Relaxed structures from a DFT study of a neutral Al atom on Ga's site in clean GaAs(111)A-2×2

They can include metastable forms and reference structures, such as a clean host or a free molecule. Learned potentials proposed many of the starting structures, and made any amorphous part.

A slab (AlAs60Ga56H9), relaxed in r2SCAN+rVV10 with the first 33 atoms held:
126
Lattice="13.834 0 0 6.917 11.9806 0 0 0 27.5" pbc="T T F"
H 11.528 0 6
H 1.153 1.997 6
H 8.07 1.997 6
H 4.611 3.994 6
H 8.07 5.99 6
H 14.987 5.99 6
H 11.528 7.987 6
H 8.07 9.984 6
H 14.987 9.984 6
As 4.611 0 7.53
As 11.528 0 7.53
As 1.153 1.997 7.53
As 8.07 1.997 7.53
As 4.611 3.994 7.53
As 11.528 3.994 7.53
As 8.07 5.99 7.53
As 14.987 5.99 7.53
As 4.611 7.987 7.53
As 11.528 7.987 7.53
As 8.07 9.984 7.53
As 14.987 9.984 7.53
Ga 0 0 8.345
Ga 6.917 0 8.345
Ga 3.458 1.997 8.345
Ga 10.375 1.997 8.345
Ga 6.917 3.994 8.345
Ga 13.834 3.994 8.345
Ga 3.459 5.99 8.345
Ga 10.376 5.99 8.345
Ga 6.917 7.987 8.345
Ga 13.834 7.987 8.345
Ga 10.376 9.984 8.345
Ga 17.293 9.984 8.345
As 0 0 10.773
As 6.967 0 10.792
As 3.433 2.04 10.792
As 10.35 1.953 10.792
As 6.917 3.994 10.774
As 13.884 3.994 10.792
As 3.433 5.947 10.792
As 10.35 6.034 10.792
As 6.967 7.988 10.792
As 13.834 7.988 10.773
As 10.35 9.94 10.792
As 17.267 10.028 10.792
Ga 2.328 0 11.571
Ga 5.753 1.978 11.571
Ga 12.67 2.016 11.571
Ga 9.244 3.993 11.571
Ga 5.753 6.01 11.571
Ga 12.67 5.972 11.571
Ga 16.162 7.987 11.571
Ga 5.753 9.965 11.572
Ga 12.67 10.003 11.571
Ga 9.223 0 11.701
Ga 2.306 3.993 11.701
Ga 9.223 7.987 11.701
As 2.307 0 14.027
As 5.763 1.996 14.027
As 12.681 1.997 14.026
As 9.224 3.994 14.027
As 5.764 5.992 14.027
As 12.68 5.991 14.026
As 16.141 7.988 14.027
As 5.763 9.983 14.028
As 12.68 9.985 14.027
As 9.223 0 14.116
As 2.305 3.994 14.116
As 9.223 7.988 14.116
Ga 4.611 -0.001 14.865
Ga 11.542 0 14.867
Ga 1.146 1.984 14.864
Ga 8.063 2.009 14.865
Ga 4.625 3.993 14.864
Ga 11.53 3.993 14.861
Ga 8.063 5.979 14.864
Ga 14.98 6.003 14.864
Ga 4.611 7.987 14.864
Ga 11.542 7.987 14.867
Ga 8.062 9.996 14.866
Ga 14.98 9.972 14.866
As 11.526 0.001 17.308
As 1.153 1.996 17.305
As 8.07 1.995 17.307
As 4.609 3.993 17.305
As 11.529 3.993 17.31
As 8.07 5.992 17.307
As 14.987 5.991 17.306
As 11.526 7.986 17.308
As 18.444 7.988 17.316
As 8.069 9.984 17.307
As 14.986 9.983 17.307
As 11.527 11.979 17.316
Ga 13.832 0 18.113
Ga 6.915 3.993 18.106
Ga 13.832 7.986 18.113
Ga 3.454 2.003 18.167
Ga 10.372 1.991 18.172
Ga 13.844 3.993 18.165
Ga 3.453 5.983 18.167
Ga 10.372 5.995 18.171
Ga 6.925 7.988 18.169
Ga 10.369 9.974 18.171
Ga 17.287 9.992 18.171
Ga 13.842 11.979 18.169
As 13.83 0.006 20.61
As 6.905 3.997 20.61
As 14.13 3.996 20.65
As 13.83 7.988 20.611
Ga 2.481 0.005 20.707
As 7.201 0 20.656
Ga 5.669 1.838 20.706
As 10.239 1.755 20.655
As 3.313 2.249 20.652
Ga 12.594 2.16 20.708
Al 9.379 3.994 20.689
As 17.145 5.739 20.653
Ga 12.596 5.832 20.708
Ga 5.667 6.154 20.706
As 10.242 6.232 20.654
As 7.201 7.992 20.655
Ga 16.315 7.983 20.707
As 10.223 9.741 20.657
Ga 19.505 9.833 20.708
Ga 12.585 10.139 20.708
As 17.144 10.227 20.656

A slab (AlAs60Ga56H9), relaxed in r2SCAN+rVV10 with the first 33 atoms held:
126
Lattice="13.834 0 0 6.917 11.9806 0 0 0 27.5" pbc="T T F"
H 11.528 0 6
H 1.153 1.997 6
H 8.07 1.997 6
H 4.611 3.994 6
H 8.07 5.99 6
H 14.987 5.99 6
H 11.528 7.987 6
H 8.07 9.984 6
H 14.987 9.984 6
As 4.611 0 7.53
As 11.528 0 7.53
As 1.153 1.997 7.53
As 8.07 1.997 7.53
As 4.611 3.994 7.53
As 11.528 3.994 7.53
As 8.07 5.99 7.53
As 14.987 5.99 7.53
As 4.611 7.987 7.53
As 11.528 7.987 7.53
As 8.07 9.984 7.53
As 14.987 9.984 7.53
Ga 0 0 8.345
Ga 6.917 0 8.345
Ga 3.458 1.997 8.345
Ga 10.375 1.997 8.345
Ga 6.917 3.994 8.345
Ga 13.834 3.994 8.345
Ga 3.459 5.99 8.345
Ga 10.376 5.99 8.345
Ga 6.917 7.987 8.345
Ga 13.834 7.987 8.345
Ga 10.376 9.984 8.345
Ga 17.293 9.984 8.345
As -0.001 0.001 10.774
As 6.967 0 10.792
As 3.433 2.04 10.791
As 10.35 1.953 10.792
As 6.917 3.994 10.773
As 13.884 3.994 10.792
As 3.433 5.947 10.792
As 10.35 6.034 10.792
As 6.967 7.987 10.792
As 13.834 7.988 10.774
As 10.35 9.941 10.792
As 17.267 10.028 10.792
Ga 2.327 0 11.571
Ga 5.753 1.978 11.571
Ga 12.67 2.016 11.572
Ga 9.245 3.993 11.572
Ga 5.753 6.009 11.571
Ga 12.67 5.971 11.571
Ga 16.162 7.987 11.571
Ga 5.753 9.965 11.571
Ga 12.67 10.003 11.571
Ga 9.223 0 11.702
Ga 2.306 3.993 11.701
Ga 9.223 7.987 11.701
As 2.306 0.001 14.027
As 5.763 1.996 14.026
As 12.68 1.998 14.028
As 9.224 3.994 14.028
As 5.764 5.991 14.026
As 12.68 5.989 14.027
As 16.141 7.988 14.027
As 5.763 9.983 14.026
As 12.68 9.985 14.027
As 9.223 0.001 14.116
As 2.305 3.994 14.116
As 9.223 7.988 14.116
Ga 4.611 0 14.863
Ga 1.146 1.985 14.865
Ga 8.061 2.009 14.865
Ga 4.625 3.993 14.864
Ga 11.529 3.995 14.867
Ga 8.063 5.978 14.865
Ga 14.98 6.002 14.865
Ga 4.612 7.986 14.863
Ga 11.542 7.987 14.865
Ga 8.063 9.996 14.864
Ga 14.98 9.972 14.865
Ga 18.46 11.979 14.866
As 11.529 0.001 17.307
As 1.153 1.998 17.307
As 8.071 1.997 17.307
As 4.61 3.994 17.306
As 11.525 3.988 17.318
As 8.071 5.991 17.307
As 14.988 5.991 17.307
As 4.612 7.985 17.314
As 11.529 7.988 17.306
As 8.071 9.983 17.306
As 14.987 9.985 17.306
As 11.526 11.979 17.314
Ga 6.915 3.994 18.11
Ga 13.835 7.988 18.112
Ga 6.919 11.979 18.11
Ga 6.923 0.001 18.165
Ga 3.454 2.004 18.166
Al 10.368 1.983 18.182
Ga 13.843 3.996 18.167
Ga 3.454 5.982 18.168
Ga 10.374 5.999 18.166
Ga 6.926 7.987 18.167
Ga 10.371 9.975 18.168
Ga 17.291 9.989 18.164
As 13.834 0.004 20.609
As 6.914 3.999 20.609
As 13.833 7.993 20.61
Ga 2.485 0.002 20.707
As 7.203 0.004 20.652
Ga 5.675 1.844 20.707
As 10.237 1.761 20.66
As 3.316 2.246 20.653
Ga 12.599 2.158 20.701
Ga 9.398 4.002 20.702
As 14.125 4.001 20.655
As 17.148 5.745 20.654
Ga 12.593 5.839 20.707
Ga 5.673 6.15 20.707
As 10.235 6.245 20.654
As 7.205 7.991 20.654
Ga 16.318 7.989 20.707
As 10.231 9.738 20.654
Ga 5.676 9.831 20.707
Ga 12.591 10.143 20.707
As 17.151 10.232 20.651

A slab (AlAs60Ga56H9), relaxed in r2SCAN+rVV10 with the first 33 atoms held:
126
Lattice="13.834 0 0 6.917 11.9806 0 0 0 27.5" pbc="T T F"
H 11.528 0 6
H 1.153 1.997 6
H 8.07 1.997 6
H 4.611 3.994 6
H 8.07 5.99 6
H 14.987 5.99 6
H 11.528 7.987 6
H 8.07 9.984 6
H 14.987 9.984 6
As 4.611 0 7.53
As 11.528 0 7.53
As 1.153 1.997 7.53
As 8.07 1.997 7.53
As 4.611 3.994 7.53
As 11.528 3.994 7.53
As 8.07 5.99 7.53
As 14.987 5.99 7.53
As 4.611 7.987 7.53
As 11.528 7.987 7.53
As 8.07 9.984 7.53
As 14.987 9.984 7.53
Ga 0 0 8.345
Ga 6.917 0 8.345
Ga 3.458 1.997 8.345
Ga 10.375 1.997 8.345
Ga 6.917 3.994 8.345
Ga 13.834 3.994 8.345
Ga 3.459 5.99 8.345
Ga 10.376 5.99 8.345
Ga 6.917 7.987 8.345
Ga 13.834 7.987 8.345
Ga 10.376 9.984 8.345
Ga 17.293 9.984 8.345
As 0 0.001 10.774
As 6.967 0.001 10.792
As 3.434 2.04 10.792
As 10.35 1.954 10.792
As 6.917 3.994 10.774
As 13.884 3.994 10.792
As 3.433 5.947 10.792
As 10.35 6.034 10.792
As 6.967 7.987 10.792
As 13.834 7.988 10.774
As 10.35 9.941 10.792
As 17.267 10.027 10.792
Ga 2.328 0 11.571
Ga 5.753 1.978 11.572
Ga 12.67 2.016 11.571
Ga 9.244 3.993 11.573
Ga 5.753 6.009 11.572
Ga 12.67 5.971 11.571
Ga 16.162 7.987 11.571
Ga 5.753 9.965 11.571
Ga 12.67 10.003 11.571
Ga 9.223 0 11.7
Ga 2.306 3.993 11.7
Ga 9.223 7.987 11.7
As 2.307 0 14.027
As 5.764 1.996 14.029
As 12.68 1.998 14.027
As 9.223 3.994 14.029
As 5.764 5.991 14.028
As 12.68 5.989 14.027
As 16.141 7.987 14.028
As 5.763 9.983 14.027
As 12.68 9.985 14.027
As 9.223 0 14.114
As 2.305 3.994 14.114
As 9.223 7.988 14.114
Ga 4.612 0 14.865
Ga 11.541 0 14.865
Ga 1.146 1.985 14.864
Ga 8.064 2.006 14.867
Ga 4.622 3.993 14.868
Ga 11.528 3.993 14.865
Ga 8.064 5.981 14.867
Ga 14.98 6.002 14.865
Ga 4.612 7.986 14.864
Ga 11.542 7.987 14.865
Ga 8.063 9.995 14.865
Ga 14.98 9.972 14.865
As 4.612 0 17.316
As 11.529 -0.001 17.306
As 1.152 1.996 17.306
As 8.069 1.999 17.31
As 4.614 3.993 17.309
As 11.528 3.993 17.316
As 8.069 5.988 17.309
As 14.986 5.99 17.307
As 4.612 7.986 17.316
As 11.53 7.988 17.306
As 8.07 9.985 17.307
As 14.987 9.983 17.306
Ga 0 0 18.111
Al 6.917 3.994 18.129
Ga 13.834 7.987 18.111
Ga 3.452 2.005 18.166
Ga 10.372 1.986 18.167
Ga 13.843 3.993 18.168
Ga 10.372 6 18.166
Ga 17.286 5.981 18.167
Ga 6.929 7.988 18.167
Ga 10.371 9.975 18.168
Ga 17.289 9.99 18.167
Ga 13.846 11.978 18.167
As 13.832 0.004 20.61
As 6.915 3.997 20.618
As 13.832 7.991 20.61
Ga 2.482 0 20.709
As 7.204 0 20.655
As 10.231 1.749 20.655
Ga 5.672 1.839 20.703
As 3.313 2.244 20.654
Ga 12.591 2.154 20.707
Ga 9.405 3.994 20.704
As 14.121 3.996 20.655
As 17.145 5.744 20.655
Ga 12.593 5.838 20.709
Ga 5.67 6.153 20.703
As 10.234 6.24 20.654
As 7.204 7.992 20.655
Ga 16.316 7.988 20.709
As 10.229 9.737 20.654
Ga 5.675 9.832 20.708
Ga 12.589 10.14 20.707
As 17.149 10.232 20.653

A slab (AlAs60Ga56H9), relaxed in r2SCAN+rVV10 with the first 33 atoms held:
126
Lattice="13.834 0 0 6.917 11.9806 0 0 0 27.5" pbc="T T F"
H 11.528 0 6
H 1.153 1.997 6
H 8.07 1.997 6
H 4.611 3.994 6
H 8.07 5.99 6
H 14.987 5.99 6
H 11.528 7.987 6
H 8.07 9.984 6
H 14.987 9.984 6
As 4.611 0 7.53
As 11.528 0 7.53
As 1.153 1.997 7.53
As 8.07 1.997 7.53
As 4.611 3.994 7.53
As 11.528 3.994 7.53
As 8.07 5.99 7.53
As 14.987 5.99 7.53
As 4.611 7.987 7.53
As 11.528 7.987 7.53
As 8.07 9.984 7.53
As 14.987 9.984 7.53
Ga 0 0 8.345
Ga 6.917 0 8.345
Ga 3.458 1.997 8.345
Ga 10.375 1.997 8.345
Ga 6.917 3.994 8.345
Ga 13.834 3.994 8.345
Ga 3.459 5.99 8.345
Ga 10.376 5.99 8.345
Ga 6.917 7.987 8.345
Ga 13.834 7.987 8.345
Ga 10.376 9.984 8.345
Ga 17.293 9.984 8.345
As 0 0.001 10.774
As 6.967 0.001 10.792
As 3.432 2.04 10.791
As 10.35 1.953 10.792
As 6.917 3.994 10.774
As 13.884 3.994 10.792
As 3.433 5.947 10.792
As 10.351 6.035 10.791
As 6.967 7.987 10.792
As 13.834 7.988 10.774
As 10.35 9.941 10.792
As 17.268 10.027 10.791
Ga 2.327 0 11.572
Ga 5.75 1.978 11.57
Ga 12.67 2.016 11.572
Ga 9.246 3.996 11.57
Ga 5.753 6.01 11.571
Ga 12.671 5.971 11.572
Ga 16.162 7.987 11.572
Ga 5.753 9.965 11.572
Ga 12.67 10.003 11.572
Ga 2.306 3.994 11.701
Ga 9.223 7.987 11.701
Ga 16.141 11.979 11.702
As 2.305 0 14.028
As 5.762 1.996 14.026
As 12.68 1.998 14.028
As 9.224 3.995 14.027
As 5.764 5.991 14.027
As 12.682 5.99 14.028
As 16.141 7.986 14.028
As 5.765 9.982 14.028
As 12.681 9.985 14.028
As 9.223 -0.001 14.118
As 16.138 3.994 14.116
As 9.223 7.989 14.116
Ga 4.609 0 14.865
Ga 1.146 1.985 14.866
Al 8.063 2.009 14.866
Ga 4.622 3.993 14.865
Ga 11.53 3.996 14.865
Ga 8.064 5.981 14.865
Ga 14.98 6.002 14.866
Ga 4.612 7.986 14.865
Ga 11.542 7.987 14.866
Ga 8.063 9.995 14.866
Ga 14.981 9.97 14.865
Ga 18.46 11.978 14.865
As 4.612 -0.001 17.317
As 11.528 -0.001 17.307
As 1.153 1.996 17.307
As 8.07 1.996 17.309
As 4.612 3.993 17.307
As 11.528 3.993 17.317
As 8.07 5.99 17.307
As 14.987 5.99 17.308
As 4.612 7.986 17.317
As 11.529 7.987 17.307
As 8.07 9.983 17.308
As 14.987 9.984 17.307
Ga 0 0 18.112
Ga 6.917 3.993 18.115
Ga 13.834 7.987 18.113
Ga 6.927 -0.001 18.172
Ga 3.454 2.004 18.168
Ga 10.371 1.987 18.172
Ga 13.844 3.993 18.169
Ga 3.454 5.981 18.169
Ga 10.372 5.997 18.169
Ga 6.927 7.986 18.169
Ga 10.371 9.975 18.169
Ga 17.289 9.99 18.169
As 13.832 0.004 20.611
As 6.914 3.998 20.613
As 13.832 7.991 20.612
Ga 2.483 0 20.709
As 7.203 0.002 20.658
Ga 5.675 1.844 20.708
As 10.231 1.75 20.658
As 3.315 2.245 20.654
Ga 12.591 2.155 20.707
Ga 9.399 3.994 20.709
As 14.121 3.997 20.655
As 17.146 5.743 20.655
Ga 12.592 5.837 20.709
Ga 5.672 6.149 20.708
As 10.233 6.238 20.654
As 7.204 7.99 20.656
Ga 16.317 7.987 20.709
As 10.229 9.737 20.655
Ga 5.675 9.831 20.708
Ga 12.589 10.14 20.707
As 17.149 10.232 20.654

A slab (AlAs60Ga56H9), relaxed in r2SCAN+rVV10 with the first 33 atoms held:
126
Lattice="13.834 0 0 6.917 11.9806 0 0 0 27.5" pbc="T T F"
H 11.528 0 6
H 1.153 1.997 6
H 8.07 1.997 6
H 4.611 3.994 6
H 8.07 5.99 6
H 14.987 5.99 6
H 11.528 7.987 6
H 8.07 9.984 6
H 14.987 9.984 6
As 4.611 0 7.53
As 11.528 0 7.53
As 1.153 1.997 7.53
As 8.07 1.997 7.53
As 4.611 3.994 7.53
As 11.528 3.994 7.53
As 8.07 5.99 7.53
As 14.987 5.99 7.53
As 4.611 7.987 7.53
As 11.528 7.987 7.53
As 8.07 9.984 7.53
As 14.987 9.984 7.53
Ga 0 0 8.345
Ga 6.917 0 8.345
Ga 3.458 1.997 8.345
Ga 10.375 1.997 8.345
Ga 6.917 3.994 8.345
Ga 13.834 3.994 8.345
Ga 3.459 5.99 8.345
Ga 10.376 5.99 8.345
Ga 6.917 7.987 8.345
Ga 13.834 7.987 8.345
Ga 10.376 9.984 8.345
Ga 17.293 9.984 8.345
As 0 0 10.773
As 6.967 0 10.792
As 3.433 2.04 10.792
As 10.35 1.953 10.792
As 6.916 3.994 10.773
As 13.884 3.994 10.792
As 3.433 5.947 10.792
As 10.35 6.034 10.792
As 6.967 7.988 10.792
As 13.834 7.989 10.773
As 10.35 9.941 10.792
As 17.267 10.027 10.792
Ga 2.328 0 11.572
Ga 5.753 1.977 11.572
Ga 12.671 2.014 11.571
Ga 9.242 3.993 11.571
Ga 5.753 6.01 11.571
Ga 12.671 5.973 11.571
Ga 16.162 7.987 11.572
Ga 5.753 9.965 11.572
Ga 12.67 10.003 11.572
Ga 9.223 0 11.701
Ga 2.306 3.993 11.701
Ga 9.223 7.987 11.701
As 2.308 0 14.028
As 5.762 1.995 14.028
As 12.681 1.997 14.027
As 9.223 3.994 14.027
As 5.762 5.992 14.027
As 12.681 5.99 14.027
As 16.142 7.988 14.028
As 5.763 9.982 14.028
As 12.681 9.986 14.028
As 9.223 0.001 14.116
As 2.305 3.994 14.116
As 9.223 7.987 14.116
Ga 4.611 0 14.866
Ga 1.147 1.983 14.865
Ga 8.061 2.009 14.865
Ga 4.624 3.993 14.866
Al 11.528 3.993 14.867
Ga 8.061 5.979 14.865
Ga 14.981 6.004 14.865
Ga 4.612 7.987 14.866
Ga 11.543 7.989 14.865
Ga 8.063 9.995 14.866
Ga 14.98 9.973 14.866
Ga 18.46 11.979 14.865
As 4.612 0 17.317
As 11.528 0 17.308
As 1.153 1.997 17.307
As 8.071 1.996 17.308
As 4.611 3.993 17.307
As 11.529 3.993 17.319
As 8.071 5.99 17.307
As 14.987 5.99 17.308
As 4.612 7.987 17.317
As 11.528 7.987 17.308
As 8.07 9.983 17.308
As 14.987 9.984 17.307
Ga 0 0 18.112
Ga 6.917 3.993 18.112
Ga 13.834 7.987 18.113
Ga 6.927 0 18.169
Ga 3.454 2.004 18.168
Ga 10.371 1.988 18.173
Ga 13.844 3.993 18.173
Ga 3.454 5.982 18.169
Ga 10.372 5.997 18.172
Ga 6.927 7.986 18.169
Ga 10.371 9.975 18.169
Ga 17.289 9.991 18.169
As 13.832 0.004 20.611
As 6.914 3.998 20.611
As 13.832 7.991 20.612
Ga 2.482 0.001 20.709
As 7.203 0.003 20.655
Ga 5.675 1.844 20.707
As 10.229 1.75 20.658
As 3.315 2.245 20.654
Ga 12.59 2.155 20.709
Ga 9.398 3.994 20.711
As 14.121 3.996 20.658
As 17.146 5.744 20.655
Ga 12.592 5.838 20.711
Ga 5.672 6.149 20.708
As 10.232 6.239 20.657
As 7.203 7.99 20.656
Ga 16.317 7.988 20.709
As 10.229 9.737 20.655
Ga 5.675 9.831 20.708
Ga 12.59 10.141 20.707
As 17.149 10.232 20.654
